Relaxed point defects in BaAl2O4 (P6322)

Each is one defect in a periodic cell, named by the atoms that it adds and removes. Nearby atoms may have rearranged, and its site needn't be the most stable one. Unless it was free, the lattice is the bulk crystal's, which may come from another functional.

One interstitial H atom (Al16Ba8HO32, charge +1), loosely relaxed in r2SCAN:
57
Lattice="-5.2034 0 8.8947 -5.2034 0 -8.8947 -5.2034 -9.0126 0" pbc="T T T"
Ba -10.478 -8.995 -6.71
Ba -7.843 -4.476 -6.651
Al -10.396 -6.008 -4.987
Al -7.79 -1.493 -4.875
O -3.312 -0.008 -4.612
O -11.333 -7.421 -4.539
O -8.709 -6.135 -4.541
O -6.086 -1.61 -4.526
O -5.969 -4.508 -4.422
O -8.712 -2.89 -4.383
Al -7.8 -7.531 -4.018
Al -5.161 -3.011 -4.031
Ba -5.104 -0.02 -2.493
O -7.945 -7.585 -2.273
O -5.003 -2.875 -2.3
O -12.787 -7.41 -2.181
Ba -7.846 -4.551 -2.249
O -10.408 -3.028 -2.154
Al -5.201 -2.982 -0.572
Al -7.921 -7.545 -0.521
Al -13.031 -7.386 -0.484
Al -10.434 -3.001 -0.407
O -6.923 -2.898 -0.257
O -6.944 -6.162 -0.061
O -4.512 -4.518 -0.103
O -12.255 -8.992 -0.002
H -11.292 -8.939 0.011
O -9.625 -7.473 -0.045
O -1.926 0 -0.006
O -9.7 -4.51 0.093
O -1.714 -2.856 0.065
O -9.482 -1.589 0.085
O -4.4 -1.563 0.083
O -12.14 -6.088 0.204
Al -5.257 -6.014 0.412
Al -7.791 -1.606 0.476
Al -2.695 -1.475 0.523
Al -10.427 -6.028 0.567
O -5.243 -5.973 2.159
Ba -7.807 -4.574 2.236
O -7.52 -1.591 2.171
O -10.292 -6.11 2.3
O -2.694 -1.413 2.274
Ba -10.303 -9.006 2.502
Al -7.753 -1.54 3.899
Al -10.384 -6.002 4.037
O -8.719 -2.937 4.283
O -5.909 -4.512 4.462
O -11.291 -7.409 4.555
O -8.716 -6.085 4.552
O -6.131 -1.602 4.555
O -3.312 -0.007 4.612
Al -7.765 -7.478 4.981
Al -5.186 -3.01 4.991
Ba -7.791 -4.433 6.655
Ba -5.288 -0.027 6.715
O -9.509 -7.429 8.83

One interstitial H atom (Al16Ba8HO32, charge -1), loosely relaxed in r2SCAN:
57
Lattice="-5.2034 0 8.8947 -5.2034 0 -8.8947 -5.2034 -9.0126 0" pbc="T T T"
Ba -7.974 -4.48 -6.714
Ba -5.163 -0.023 -6.655
Al -7.755 -1.55 -4.977
Al -10.446 -6.065 -4.938
O -8.744 -6.153 -4.542
O -8.714 -2.932 -4.516
O -3.345 -0.03 -4.452
O -11.371 -7.445 -4.394
O -5.934 -4.528 -4.355
O -6.129 -1.626 -4.354
Al -7.866 -7.527 -3.911
Al -5.172 -3.025 -3.904
O -13.309 -7.509 -2.33
O -8.126 -7.511 -2.179
Ba -7.737 -4.522 -2.246
O -10.205 -3.113 -2.213
O -5.058 -2.989 -2.158
Ba -5.236 -0.082 -2.21
Al -13.044 -7.528 -0.597
Al -7.858 -7.519 -0.451
Al -10.377 -3.078 -0.471
O -12.008 -6.161 -0.301
Al -5.167 -3.018 -0.314
O -6.945 -2.877 -0.193
O -6.854 -6.126 -0.124
O -4.418 -4.629 -0.122
O -4.202 -1.533 -0.071
O -7.079 -0.024 -0.144
O -6.999 -8.993 -0.044
O -14.652 -7.481 0.082
O -9.529 -1.638 0.067
O -9.687 -4.542 0.194
O -9.428 -7.426 0.295
Al -5.208 -6.074 0.449
Al -7.822 -1.502 0.429
Al -2.529 -1.503 0.419
Al -10.491 -6.061 0.567
H -5.236 -3.033 1.734
O -5.323 -6.087 2.202
Ba -7.654 -4.432 2.176
O -2.396 -1.571 2.17
O -7.74 -1.454 2.189
Ba -5.186 -0.187 2.197
O -10.934 -6.137 2.253
Al -10.518 -6.056 3.946
Al -7.793 -1.522 3.947
O -8.773 -6.184 4.148
O -3.366 -0.06 4.322
O -8.747 -2.925 4.351
O -5.955 -4.561 4.482
O -6.162 -1.668 4.562
O -11.342 -7.401 4.727
Al -7.892 -7.539 4.825
Al -5.165 -3.066 4.929
Ba -7.845 -4.513 6.619
Ba -5.209 -0.073 6.687
O -6.892 -2.919 8.726

One interstitial Ag atom (AgAl16Ba8O32), relaxed in r2SCAN with the lattice free:
57
Lattice="0.0032 0.0001 -8.8449 -5.2419 -9.0795 0.0017 -5.2457 9.0816 0.0013" pbc="T T T"
O -4.327 -7.435 -8.794
O -4.289 -1.662 -8.819
O -7.143 -0.066 -8.774
O -1.887 -0.025 -8.824
O -6.873 2.891 -8.8
O -6.916 6.159 -8.822
O -6.899 -2.948 -8.631
O -1.698 2.879 -8.629
O -4.499 4.538 -8.628
Al -5.221 -5.973 -8.36
Al -7.962 -1.578 -8.359
Al -2.614 -1.536 -8.354
Al -5.16 2.933 -8.364
Ba -2.604 -4.393 -6.654
Ba -5.093 -0.126 -6.65
O -4.945 2.605 -6.651
O -5.048 -5.624 -6.647
O -8.359 -1.616 -6.648
O -2.613 -1.534 -6.575
Ba -0.149 -0.092 -6.649
Ba -2.622 4.514 -6.562
Ag -7.847 1.485 -6.544
Al -5.21 -5.988 -4.935
Al -7.959 -1.554 -4.937
Al -5.184 2.931 -4.94
O -6.212 -1.711 -4.776
Al -2.618 -1.537 -4.795
O -0.982 1.66 -4.781
O -5.914 4.526 -4.787
O -3.6 -6.188 -4.271
O -3.605 -2.91 -4.318
O -8.599 -0.052 -4.299
O -3.317 0 -4.31
O -6.166 1.636 -4.282
O -6.185 7.377 -4.305
O -6.002 -4.583 -4.247
O -8.777 -2.935 -4.234
O -3.575 2.911 -4.247
Al -5.332 -2.99 -3.949
Al -7.869 1.489 -3.863
Al -2.526 1.538 -3.948
Al -5.25 5.921 -3.946
O -5.563 -2.7 -2.234
Ba -10.412 -0.005 -2.212
Ba -5.296 0.034 -2.211
O -2.152 1.602 -2.235
Ba -7.892 4.443 -2.209
Ba -2.622 4.517 -2.162
O -5.389 5.559 -2.235
O -7.865 1.467 -2.127
Al -5.315 -2.979 -0.52
Al -2.52 1.52 -0.522
Al -5.268 5.925 -0.523
Al -7.867 1.486 -0.393
O -4.565 -4.557 -0.325
O -4.263 1.658 -0.33
O -4.273 7.364 -0.338

One interstitial H atom (Al12Ba6HO24, net moment 1 μB), relaxed in r2SCAN with the lattice free:
43
Lattice="-0.0218 0.0001 8.8122 7.8402 4.5264 -0.02 -7.8402 4.5265 0.02" pbc="T T T"
O -1.712 2.912 0.073
O -1.644 6.163 0.107
O 0.93 1.673 0.17
O -4.479 4.595 0.172
O 0.963 7.457 0.222
O 5.913 4.543 0.265
Al -5.15 3.019 0.55
Al 5.155 2.98 0.517
Al -0.023 3.107 0.507
Ba -0.007 0.065 2.245
O -0.009 3.337 2.245
Ba 2.601 4.539 2.182
O -2.996 7.321 2.248
O 2.981 7.323 2.241
Ba -2.616 4.54 2.307
Al 5.135 3.018 3.939
Al -5.169 2.979 3.972
Al 0.007 3.107 3.981
O -5.929 4.542 4.226
O -0.945 1.672 4.32
O 4.464 4.594 4.316
O -0.977 7.456 4.267
O 1.698 2.911 4.413
O 1.63 6.162 4.381
O -0.759 4.547 4.628
O -3.586 2.927 4.724
O -3.539 6.204 4.712
Al -2.577 1.509 4.938
Al -5.265 6.001 4.936
Al -0.04 6.122 4.915
H -0.02 3.088 6.648
Ba 2.614 4.575 6.561
O 5.436 5.798 6.641
Ba -0.018 0.017 6.65
Ba -2.651 4.576 6.74
O -5.473 5.802 6.66
O -0.017 6.346 6.651
Al 2.54 1.51 8.363
Al 5.228 6.001 8.365
Al 0.004 6.122 8.386
O 3.55 2.928 8.577
O 3.502 6.204 8.589
O 0.723 4.548 8.675

One interstitial O atom (Al16Ba8O33), relaxed in r2SCAN with the lattice free:
57
Lattice="0.0366 -0.0272 -8.8752 -5.217 -9.058 -0.0059 -10.4746 0.0233 0.0431" pbc="T T T"
Al -5.088 -6.099 -8.834
O -9.655 -4.525 -8.822
O -12.037 -6.218 -8.571
O -6.861 -2.848 -8.468
O -1.89 -0.061 -8.529
Al -10.289 -6.088 -8.347
Al -2.64 -1.643 -8.316
Al -7.901 -1.433 -8.32
O -4.585 -6.515 -7.142
Ba -5.22 -0.061 -6.732
O -9.891 -6.176 -6.644
Ba -13.065 -4.664 -6.612
Ba -7.774 -4.493 -6.599
O -2.851 -1.92 -6.594
O -8.128 -1.143 -6.602
Ba -0.093 -0.082 -6.559
O -5.22 -5.421 -6.37
Al -10.345 -6.129 -4.953
Al -2.711 -1.64 -4.869
Al -7.871 -1.454 -4.894
O -11.45 -7.481 -4.823
O -6.151 -1.754 -4.759
Al -5.208 -6.013 -4.659
O -6.172 -7.455 -4.56
O -11.157 -4.599 -4.596
O -3.344 -0.026 -4.593
O -8.797 -2.897 -4.472
O -0.981 -1.718 -4.495
O -14.015 -6.203 -4.225
O -8.842 -6.264 -4.054
O -5.992 -4.606 -4.034
Al -10.478 -3.092 -4.005
O -3.619 -2.876 -4.008
O -8.473 -0.045 -4.027
Al -7.796 -7.665 -3.915
Al -12.919 -7.527 -3.889
Al -5.365 -2.984 -3.803
Ba -10.357 -9.051 -2.267
O -12.344 -7.243 -2.252
O -7.606 -7.998 -2.199
Ba -13.015 -4.544 -2.156
O -10.516 -3.145 -2.241
Ba -10.459 -0.161 -2.214
Ba -7.948 -4.523 -2.136
O -5.838 -2.652 -2.149
O -14.628 -7.276 -0.679
Al -12.875 -7.479 -0.596
Al -7.781 -7.673 -0.479
Al -10.488 -3.041 -0.476
Al -5.38 -2.902 -0.477
O -4.576 -4.46 -0.307
O -9.493 -7.408 -0.218
O -6.854 -6.226 -0.089
O -9.557 -1.618 -0.077
O -4.282 -1.588 -0.121
O -7.128 -0.007 -0.105
O -12.152 -2.916 0.037

One interstitial Na atom (Al16Ba8NaO32, charge +1), loosely relaxed in r2SCAN:
57
Lattice="-5.2034 0 8.8947 -5.2034 0 -8.8947 -5.2034 -9.0126 0" pbc="T T T"
Ba -7.876 -4.379 -6.678
Ba -5.355 -0.105 -6.639
Al -10.492 -6.083 -4.893
Al -7.759 -1.579 -4.876
O -8.744 -6.227 -4.673
O -5.899 -4.539 -4.535
O -8.715 -2.978 -4.476
O -3.339 -0.009 -4.521
O -6.094 -1.671 -4.402
O -11.433 -7.399 -4.209
Al -5.105 -3.068 -4.03
Al -7.91 -7.537 -3.848
Ba -7.7 -4.557 -2.261
O -5.012 -3.101 -2.261
Ba -5.227 -0.107 -2.258
O -8.26 -7.479 -2.153
O -10.193 -3.129 -2.116
Al -13.079 -7.48 -0.733
Al -7.83 -7.525 -0.452
O -11.869 -6.26 -0.496
Al -5.168 -3.048 -0.494
O -7.247 -0.086 -0.543
Al -10.372 -3.09 -0.358
O -6.706 -6.2 -0.27
O -6.878 -2.91 -0.094
O -1.838 -0.036 -0.06
O -4.289 -1.625 0.046
O -4.451 -4.515 0.144
O -9.501 -1.694 0.24
O -14.421 -7.375 0.394
O -9.764 -4.556 0.374
Al -7.766 -1.469 0.4
O -9.3 -7.377 0.459
Al -5.174 -6.061 0.546
Al -2.593 -1.529 0.454
Al -10.507 -6.126 0.572
O -7.488 -1.138 2.128
O -11.191 -6.369 2.206
Ba -7.758 -4.54 2.155
O -2.528 -1.512 2.237
Na -13.048 -7.697 2.259
O -5.526 -6.149 2.264
Ba -4.932 -0.08 2.335
O -8.857 -6.379 3.844
Al -10.593 -6.136 3.874
Al -7.715 -1.469 3.869
O -8.712 -2.881 4.168
O -5.94 -4.544 4.514
O -6.126 -1.676 4.588
O -3.322 -0.122 4.567
O -11.391 -7.415 4.773
Al -7.976 -7.495 4.873
Al -5.154 -3.073 5.022
O -8.459 -7.179 6.537
Ba -7.731 -4.472 6.663
Ba -5.207 -0.105 6.74
O -6.898 -2.929 8.828

One Al vacancy (Al15Ba8O32, charge -1), loosely relaxed in r2SCAN:
55
Lattice="-5.2034 0 8.8947 -5.2034 0 -8.8947 -5.2034 -9.0126 0" pbc="T T T"
Ba -10.506 -8.127 -7.555
Ba -7.573 -4.45 -6.597
O -11.462 -7.159 -5.198
Al -10.375 -5.809 -5.135
Al -7.682 -1.52 -4.851
O -8.75 -6.141 -4.673
O -8.757 -2.886 -4.53
O -5.941 -4.614 -4.335
O -3.359 -0.039 -4.321
Al -7.871 -7.493 -4.008
O -6.246 -1.848 -3.889
Al -5.173 -3.206 -3.646
O -12.152 -7.423 -2.423
O -7.923 -7.275 -2.269
Ba -7.857 -4.513 -2.192
O -10.391 -2.978 -2.249
Ba -5.01 -0.244 -2.107
O -5.019 -3.548 -1.873
Al -12.824 -7.531 -0.752
Al -7.974 -7.495 -0.525
Al -10.459 -2.989 -0.498
O -2.089 -0.099 -0.268
Al -5.311 -3.166 -0.172
O -9.664 -7.512 -0.054
O -7.036 -2.906 -0.109
O -9.745 -4.522 -0.016
O -1.748 -2.965 -0.043
O -9.599 -1.558 0.016
O -7.087 -0.04 -0.035
O -12.139 -6.141 0.11
O -4.342 -1.76 0.221
O -7.101 -6.299 0.313
Al -10.437 -6.05 0.513
Al -2.611 -1.563 0.547
Al -7.916 -1.492 0.489
O -4.878 -4.023 1.421
O -4.934 -5.417 1.951
Ba -7.747 -4.608 2.125
O -7.794 -1.576 2.23
Ba -5.271 -0.085 2.237
O -10.289 -6.028 2.267
O -2.342 -1.474 2.28
Al -10.364 -6.087 4.024
Al -7.895 -1.536 3.976
O -11.394 -7.463 4.374
O -6.173 -1.597 4.401
O -5.976 -4.462 4.455
O -3.213 -0.002 4.529
O -8.754 -6.198 4.657
O -8.759 -2.895 4.677
Al -7.586 -7.495 4.814
Al -5.209 -2.957 4.892
Ba -10.489 -8.993 6.507
Ba -7.688 -4.635 6.671
O -9.325 -7.403 8.056

One Al vacancy (Al15Ba8O32, charge +1), loosely relaxed in r2SCAN:
55
Lattice="-5.2034 0 8.8947 -5.2034 0 -8.8947 -5.2034 -9.0126 0" pbc="T T T"
Ba -10.384 -8.87 -6.882
Ba -7.577 -4.472 -6.678
O -7.381 -1.519 -6.663
Al -10.476 -5.84 -5.29
O -11.479 -7.244 -5.047
O -8.812 -6.161 -4.897
Al -7.705 -1.511 -4.911
O -8.779 -2.861 -4.577
O -8.633 -8.99 -4.285
O -5.984 -4.51 -4.333
Al -7.907 -7.413 -4.046
O -6.258 -1.713 -3.912
Al -5.202 -3.102 -3.637
O -12.733 -7.557 -2.376
O -7.964 -7.11 -2.301
Ba -7.918 -4.335 -2.29
O -10.463 -2.989 -2.333
Ba -5.093 -0.075 -2.058
O -5.048 -3.406 -1.876
O -5.647 -6.905 -0.909
Al -7.478 -7.539 -0.669
Al -13 -7.522 -0.641
Al -10.496 -2.994 -0.573
O -1.951 -0.193 -0.333
O -11.926 -6.266 -0.062
O -9.679 -4.446 -0.051
Al -5.307 -3.158 -0.135
O -9.594 -1.583 -0.09
O -7.026 -2.92 0.017
O -7.199 -0.004 0.033
O -8.927 -7.134 0.257
O -4.339 -1.743 0.295
Al -10.261 -5.994 0.5
Al -2.592 -1.59 0.497
Al -7.951 -1.517 0.497
O -4.825 -4.295 1.24
O -5.522 -5.503 1.791
Ba -10.445 -8.972 2.264
O -10.415 -5.926 2.255
Ba -7.977 -4.403 2.305
O -8.084 -1.497 2.256
Al -10.454 -6.006 4.018
Al -7.928 -1.46 4.012
O -8.526 -9.002 4.308
O -6.195 -1.569 4.308
O -11.419 -7.421 4.383
O -6.009 -4.462 4.355
O -8.799 -6.11 4.531
O -8.78 -2.858 4.65
Al -7.754 -7.492 4.759
Al -5.252 -2.959 4.8
Ba -5.122 -0.084 6.458
Ba -7.696 -4.567 6.588
O -9.633 -7.496 8.653
O -6.983 -3.027 8.802

One Al vacancy (Al15Ba8O32, charge +3), loosely relaxed in r2SCAN:
55
Lattice="-5.2034 0 8.8947 -5.2034 0 -8.8947 -5.2034 -9.0126 0" pbc="T T T"
O -9.433 -7.424 -8.556
Ba -7.664 -4.505 -6.611
Ba -5.295 -0.145 -6.602
Al -7.821 -1.532 -4.922
O -8.749 -6.194 -4.577
Al -10.43 -6.036 -4.583
O -11.395 -7.422 -4.458
O -8.752 -2.932 -4.459
O -5.974 -4.541 -4.409
O -6.171 -1.651 -4.324
O -3.322 -0.019 -4.072
Al -7.742 -7.481 -3.906
Al -5.228 -3.062 -3.873
Ba -7.839 -4.337 -2.255
O -10.516 -3.138 -2.309
O -13.149 -7.521 -2.191
O -7.592 -7.12 -2.169
Ba -5.4 -0.139 -2.234
O -5.274 -3.138 -2.102
Al -7.923 -7.75 -0.636
Al -12.971 -7.473 -0.466
Al -10.442 -3.047 -0.548
Al -5.299 -2.927 -0.377
O -5.236 -6.534 -0.151
O -12.045 -6.075 -0.061
O -9.531 -1.61 -0.11
O -1.825 -0.068 -0.096
O -9.425 -7.383 0.028
O -9.59 -4.501 -0.042
O -4.277 -1.582 0.005
O -12.326 -8.983 0.078
O -6.933 -2.854 0.162
O -4.473 -4.373 0.399
Al -10.382 -5.969 0.47
Al -2.591 -1.564 0.481
Al -7.923 -1.456 0.558
O -5.385 -5.413 0.79
O -10.4 -5.954 2.212
O -2.51 -1.514 2.224
Ba -5.233 -0.004 2.247
Ba -8.002 -4.331 2.336
O -8.086 -1.399 2.316
Al -10.41 -6.025 3.964
Al -7.872 -1.462 4.071
O -5.939 -4.512 4.192
O -6.15 -1.619 4.349
O -11.32 -7.459 4.385
O -8.731 -6.08 4.443
O -3.366 -0.023 4.443
O -8.748 -2.898 4.58
Al -5.243 -3.017 4.838
Al -7.897 -7.513 4.943
Ba -5.192 -0.107 6.563
Ba -7.877 -4.486 6.698
O -6.914 -2.978 8.866

One Al vacancy (Al15Ba8O32, charge -2, atomic moments summing to 0.9 μB), loosely relaxed in r2SCAN:
55
Lattice="-5.2034 0 8.8947 -5.2034 0 -8.8947 -5.2034 -9.0126 0" pbc="T T T"
O -6.969 -2.961 -8.774
Ba -10.475 -8.176 -7.4
Ba -7.796 -4.531 -6.596
O -11.377 -7.361 -4.878
Al -10.359 -5.939 -4.936
Al -7.791 -1.536 -4.804
O -5.91 -4.597 -4.472
O -3.335 -0.002 -4.528
O -8.756 -6.124 -4.297
O -8.778 -2.917 -4.332
O -6.218 -1.81 -4.076
Al -7.782 -7.536 -4.023
Al -5.181 -3.179 -3.772
O -7.691 -7.569 -2.277
O -12.246 -7.372 -2.286
Ba -5.055 -0.082 -2.325
O -10.65 -2.868 -2.204
Ba -7.789 -4.632 -2.136
O -5.077 -3.523 -2.011
Al -12.846 -7.494 -0.617
Al -7.899 -7.545 -0.529
Al -10.516 -2.955 -0.466
Al -5.314 -2.992 -0.346
O -7.051 -2.802 -0.284
O -9.629 -7.455 -0.229
O -9.741 -4.482 -0.095
O -4.325 -1.555 -0.103
O -1.992 -0.075 -0.07
O -9.619 -1.528 -0.007
O -12.304 -9.007 0.085
O -7.114 -6.214 0.176
O -12.094 -6.124 0.214
Al -7.938 -1.484 0.448
Al -10.355 -6.022 0.48
Al -2.682 -1.543 0.566
O -4.793 -3.719 1.175
Ba -7.443 -4.577 2.031
O -10.056 -6.089 2.203
O -4.894 -5.735 2.239
O -7.823 -1.694 2.171
Ba -5.266 -0.088 2.178
O -2.688 -1.455 2.324
Al -10.296 -6.062 3.932
Al -7.872 -1.55 3.906
O -11.36 -7.427 4.246
O -6.153 -1.623 4.313
O -5.987 -4.541 4.581
O -8.752 -6.198 4.712
O -8.734 -2.864 4.667
O -3.253 -0.022 4.68
Al -7.636 -7.513 4.953
Al -5.271 -2.987 4.956
Ba -10.477 -8.991 6.579
Ba -7.751 -4.608 6.736
O -9.348 -7.406 8.199

One Al vacancy (Al15Ba8O32, atomic moments summing to 0.8 μB), loosely relaxed in r2SCAN:
55
Lattice="-5.2034 0 8.8947 -5.2034 0 -8.8947 -5.2034 -9.0126 0" pbc="T T T"
Ba -10.448 -8.522 -7.297
Ba -7.589 -4.499 -6.634
Al -10.383 -5.831 -5.158
O -11.394 -7.234 -5.088
Al -7.676 -1.513 -4.894
O -8.748 -6.101 -4.659
O -8.776 -2.861 -4.597
O -5.919 -4.579 -4.356
O -8.553 -8.979 -4.2
Al -7.82 -7.418 -3.968
O -6.276 -1.836 -3.872
Al -5.165 -3.173 -3.648
O -12.361 -7.46 -2.382
Ba -7.881 -4.358 -2.293
O -10.411 -2.968 -2.312
O -7.722 -7.116 -2.229
Ba -5.118 -0.197 -2.086
O -5.027 -3.506 -1.868
Al -12.909 -7.548 -0.672
Al -7.867 -7.566 -0.56
Al -10.451 -3.011 -0.556
O -2.026 -0.158 -0.324
O -9.537 -7.461 -0.051
O -9.7 -4.535 -0.108
Al -5.296 -3.169 -0.148
O -7.015 -2.922 -0.011
O -9.564 -1.605 -0.041
O -7.048 -0.049 -0.03
O -12.106 -6.165 0.087
O -4.31 -1.781 0.261
Al -10.403 -6.027 0.479
Al -2.573 -1.597 0.52
Al -7.905 -1.484 0.493
O -7.214 -6.445 0.634
O -4.883 -4.115 1.404
O -5.094 -5.492 1.887
O -10.276 -5.97 2.233
O -2.202 -1.479 2.245
O -7.968 -1.418 2.249
Ba -5.242 -0.036 2.246
Ba -7.825 -4.431 2.272
Al -10.355 -6.054 3.991
Al -7.92 -1.44 4.008
O -11.369 -7.436 4.344
O -6.187 -1.575 4.325
O -8.438 -9.005 4.433
O -5.986 -4.454 4.389
O -8.728 -6.157 4.585
O -8.76 -2.843 4.661
Al -7.617 -7.498 4.802
Al -5.234 -2.938 4.825
Ba -10.41 -8.985 6.528
Ba -7.663 -4.631 6.646
O -9.425 -7.509 8.337
O -6.937 -3.013 8.823

One Al vacancy (Al15Ba8O32, charge +2, atomic moments summing to 0.9 μB), loosely relaxed in r2SCAN:
55
Lattice="-5.2034 0 8.8947 -5.2034 0 -8.8947 -5.2034 -9.0126 0" pbc="T T T"
Ba -10.411 -8.961 -6.806
Ba -7.531 -4.439 -6.624
Al -10.472 -5.869 -5.252
O -11.5 -7.248 -5.057
O -8.813 -6.188 -4.875
Al -7.721 -1.507 -4.893
O -8.775 -2.874 -4.57
O -5.974 -4.519 -4.324
O -8.592 -8.991 -4.174
Al -7.868 -7.406 -4.006
O -6.249 -1.711 -3.935
Al -5.204 -3.102 -3.641
O -12.732 -7.531 -2.34
O -7.777 -7.069 -2.254
Ba -7.913 -4.293 -2.277
O -10.471 -2.99 -2.333
Ba -5.12 -0.104 -2.042
O -5.077 -3.397 -1.874
Al -7.562 -7.569 -0.599
Al -12.967 -7.51 -0.607
Al -10.487 -3.01 -0.568
O -5.631 -6.765 -0.361
O -1.921 -0.192 -0.31
O -9.673 -4.476 -0.063
Al -5.304 -3.129 -0.146
O -9.581 -1.604 -0.075
O -11.991 -6.217 0.011
O -7.203 -0.004 0.042
O -7.006 -2.924 0.104
O -9.069 -7.233 0.213
O -4.327 -1.74 0.288
Al -10.3 -5.997 0.51
Al -2.584 -1.597 0.507
Al -7.949 -1.51 0.533
O -4.749 -4.381 1.151
O -5.55 -5.407 1.745
O -2.209 -1.509 2.247
Ba -10.436 -8.982 2.267
O -10.382 -5.915 2.269
O -8.104 -1.46 2.294
Ba -8.056 -4.345 2.374
Al -10.439 -6.016 4.032
Al -7.918 -1.445 4.051
O -6.006 -4.464 4.315
O -6.184 -1.578 4.315
O -8.536 -9.004 4.356
O -11.397 -7.435 4.375
O -8.793 -6.101 4.566
O -8.777 -2.851 4.668
Al -7.761 -7.491 4.79
Al -5.246 -2.971 4.798
Ba -5.189 -0.122 6.436
Ba -7.691 -4.547 6.602
O -9.672 -7.589 8.652
O -6.969 -3.031 8.822

One Al vacancy (Al15Ba8O32, charge -3), loosely relaxed in r2SCAN:
55
Lattice="-5.2034 0 8.8947 -5.2034 0 -8.8947 -5.2034 -9.0126 0" pbc="T T T"
Ba -8.244 -4.795 -6.819
Ba -10.572 -8.521 -6.651
Al -7.733 -1.62 -5.181
O -3.184 -0.012 -4.897
O -8.774 -2.878 -4.577
O -6.095 -1.612 -4.586
Al -10.412 -5.879 -4.468
O -5.908 -4.498 -4.548
O -8.694 -6.219 -4.275
O -11.35 -7.306 -4.073
Al -5.133 -2.993 -4.135
Al -7.798 -7.675 -3.955
O -10.811 -4.492 -3.47
O -5.143 -2.943 -2.372
O -8.032 -8.086 -2.26
O -13.324 -7.748 -2.262
Ba -7.662 -4.473 -2.342
Ba -5.401 -0.083 -2.239
O -9.563 -2.474 -1.986
Al -8.05 -7.512 -0.577
Al -5.154 -2.919 -0.599
Al -13.159 -7.617 -0.487
O -7.281 -6.01 -0.369
Al -10.246 -2.839 -0.4
O -9.742 -7.413 -0.153
O -12.248 -6.149 -0.171
O -6.875 -2.857 -0.231
O -4.316 -1.425 -0.159
O -4.182 -4.187 -0.043
O -7.047 -0.033 0.012
O -9.936 -4.478 0.057
O -14.71 -7.674 0.189
O -7.285 -8.832 0.308
Al -2.625 -1.498 0.331
Al -10.618 -6.024 0.43
Al -7.687 -1.541 0.617
O -9.424 -1.728 0.677
Ba -7.571 -4.65 1.818
O -2.565 -1.948 2.004
Ba -10.269 -8.996 2.084
O -10.662 -6.259 2.177
O -7.049 -1.778 2.244
O -5.431 -5.643 2.735
Al -10.446 -6.044 3.907
Al -7.614 -1.59 3.896
O -8.316 -8.987 3.979
O -8.738 -6.154 4.312
O -8.677 -2.923 4.258
O -11.289 -7.36 4.714
Al -7.882 -7.56 4.902
O -6.186 -1.647 4.907
Al -5.002 -2.85 5.309
Ba -7.97 -4.547 6.709
Ba -10.608 -8.89 7.013
O -6.743 -2.461 8.259

One interstitial Al atom (Al17Ba8O32, charge +1), loosely relaxed in r2SCAN:
57
Lattice="-5.2034 0 8.8947 -5.2034 0 -8.8947 -5.2034 -9.0126 0" pbc="T T T"
O -9.742 -6.379 -6.906
Ba -5.401 -0.245 -6.814
Ba -7.651 -4.15 -6.608
Al -8.143 -7.221 -6.471
Al -10.294 -6.124 -5.205
O -11.389 -7.416 -4.918
Al -7.804 -1.434 -4.856
O -8.586 -6.383 -4.748
O -6.087 -1.631 -4.568
O -5.985 -4.514 -4.266
O -8.676 -2.851 -4.315
O -3.148 -0.139 -3.989
Al -5.221 -2.988 -3.877
Al -7.708 -7.552 -3.741
O -12.407 -7.304 -2.306
O -10.607 -3.234 -2.317
O -7.968 -7.117 -2.087
Ba -7.829 -4.385 -2.11
O -5.362 -2.864 -2.141
Ba -5.125 -0.03 -2.115
Al -12.933 -7.513 -0.638
Al -10.515 -3.072 -0.558
Al -7.853 -7.413 -0.361
Al -5.303 -2.962 -0.397
O -9.531 -1.681 -0.169
O -7.151 -9.004 -0.11
O -7.168 -0.08 -0.138
O -4.489 -4.444 0.02
O -1.743 -2.826 0.027
O -9.779 -4.527 0.059
O -4.399 -1.556 0.097
O -9.512 -7.4 0.21
O -12.205 -6.143 0.215
O -6.957 -2.95 0.153
O -6.828 -6.165 0.314
Al -5.088 -6.047 0.317
Al -7.915 -1.525 0.505
Al -2.717 -1.44 0.481
Al -10.497 -6.017 0.627
Ba -10.442 -9.005 2.293
Ba -7.912 -4.488 2.277
O -8.129 -1.556 2.266
O -2.691 -1.418 2.259
O -10.482 -5.916 2.38
O -5.698 -4.554 3.997
Al -7.841 -1.559 4.018
Al -10.401 -5.996 4.132
O -6.107 -1.724 4.262
O -8.504 -8.974 4.633
O -8.707 -6.079 4.557
O -8.724 -2.969 4.588
O -11.233 -7.423 4.712
Al -5.196 -3.099 4.825
Al -7.677 -7.449 4.903
Ba -5.233 -0.167 6.609
Ba -7.925 -4.547 6.748
O -9.475 -7.274 8.273

One interstitial Al atom (Al17Ba8O32, charge -1), loosely relaxed in r2SCAN:
57
Lattice="-5.2034 0 8.8947 -5.2034 0 -8.8947 -5.2034 -9.0126 0" pbc="T T T"
Ba -11.006 -8.686 -6.795
Ba -7.788 -4.591 -6.68
Al -10.341 -5.956 -4.98
Al -7.767 -1.541 -4.917
O -8.357 -8.953 -4.58
O -6.055 -1.519 -4.562
O -5.902 -4.405 -4.545
O -11.259 -7.335 -4.448
O -8.677 -6.034 -4.44
O -8.642 -2.893 -4.255
Al -7.707 -7.42 -3.955
Al -5.183 -2.917 -3.999
O -5.347 -2.916 -2.261
Ba -10.439 -8.961 -2.244
O -7.95 -7.524 -2.242
O -12.853 -7.378 -2.226
Ba -7.803 -4.529 -2.186
O -10.459 -3.148 -2.187
Al -7.889 -7.573 -0.504
Al -13.039 -7.494 -0.471
Al -5.302 -2.96 -0.516
Al -10.465 -3.059 -0.448
O -7.162 -0.09 -0.221
O -1.971 -0.132 -0.156
O -9.576 -7.414 -0.066
O -4.518 -4.456 -0.088
O -6.933 -6.195 0.02
O -12.119 -6.076 0.037
O -6.973 -2.961 0.005
O -1.75 -2.993 -0.013
O -9.561 -1.659 0.036
O -4.367 -1.587 -0.018
O -9.665 -4.524 0.06
Al -5.232 -5.964 0.393
Al -10.44 -6.017 0.509
Al -2.697 -1.609 0.471
Al -7.877 -1.527 0.461
O -5.202 -5.935 2.156
Ba -7.788 -4.553 2.201
O -2.705 -1.725 2.232
O -7.668 -1.455 2.228
Ba -10.061 -8.771 2.269
O -10.307 -6.025 2.259
Al -13.18 -8.489 2.391
Al -10.337 -5.927 4.012
Al -7.675 -1.544 3.997
O -5.905 -4.452 4.35
O -8.648 -6.049 4.443
O -8.669 -2.853 4.53
O -6.028 -1.584 4.526
O -3.236 -0.008 4.531
O -11.176 -7.234 4.79
Al -7.735 -7.46 4.935
Al -5.148 -3.018 4.977
Ba -7.819 -4.537 6.69
Ba -5.161 -0.019 6.71
O -9.577 -7.303 8.603
